Relaxed point defects in TbSiSe3 (R-3)

Each is one defect in a periodic cell, named by the atoms that it adds and removes. Nearby atoms may have rearranged, and its site needn't be the most stable one. Unless it was free, the lattice is the bulk crystal's, which may come from another functional.

One Tb vacancy (Se42Si14Tb13, net moment 1 μB), relaxed in r2SCAN:
69
Lattice="3.4072 9.8357 -7.0232 -6.8143 7.8685 7.0232 6.8143 19.6713 7.0232" pbc="T T T"
Se 2.336 11.884 -5.353
Si 3.395 13.695 -4.604
Si 6.808 19.672 -2.366
Si 3.424 13.763 -2.279
Se 1.196 5.984 -1.878
Se 4.463 15.751 -1.75
Se 1.073 17.844 -1.761
Se 1.079 9.738 -1.66
Se 1.196 13.782 -1.725
Se 4.604 19.679 -1.725
Se 8.886 27.478 1.45
Se -0.976 13.754 1.645
Se 2.275 15.773 1.604
Se -1.215 9.858 1.716
Se 5.756 17.64 1.736
Se 5.537 21.598 1.75
Se -1.055 5.823 1.796
Se 2.315 7.917 1.755
Se 2.282 11.73 1.767
Se 2.256 23.533 1.763
Se 5.627 25.627 1.765
Se 2.155 19.727 1.853
Se -1.18 21.53 1.877
Si -3.427 9.848 2.33
Si 6.826 27.528 2.286
Si 3.406 9.83 2.39
Si 0.176 15.559 2.381
Si 3.334 21.618 2.41
Se -1.493 17.31 2.474
Tb -3.482 13.897 3.183
Tb -3.396 5.872 3.506
Tb -0.018 7.893 3.497
Tb -0.033 11.777 3.538
Tb 3.445 13.746 3.494
Tb 3.452 17.74 3.476
Tb 6.791 23.619 3.465
Tb 3.365 25.563 3.536
Tb 3.462 29.516 3.526
Tb 7.002 31.372 3.515
Tb -0.032 23.59 3.562
Tb -0.137 19.659 3.839
Se -2.101 16.244 4.547
Si -3.436 9.909 4.598
Si 0.251 15.677 4.632
Si 6.864 27.582 4.611
Si 3.402 21.643 4.677
Se -2.394 11.877 5.163
Se 4.625 15.722 5.235
Se 4.645 27.502 5.237
Se -5.625 9.872 5.264
Se 4.52 19.732 5.277
Se 4.52 23.547 5.285
Se 1.081 25.638 5.323
Se 1.104 29.454 5.273
Se 4.573 31.536 5.27
Se 1.117 13.755 5.409
Se 1.249 17.574 5.365
Se 1.219 21.664 5.386
Se -2.303 19.882 5.582
Se 2.298 19.618 8.748
Se 2.263 31.392 8.654
Se -1.213 17.709 8.772
Se -1.086 21.699 8.775
Se 2.248 23.564 8.783
Se 2.313 27.588 8.75
Si 0.051 23.598 9.403
Tb 0.022 27.549 10.533
Si 0.033 23.582 11.666
Se 1.103 25.516 12.303
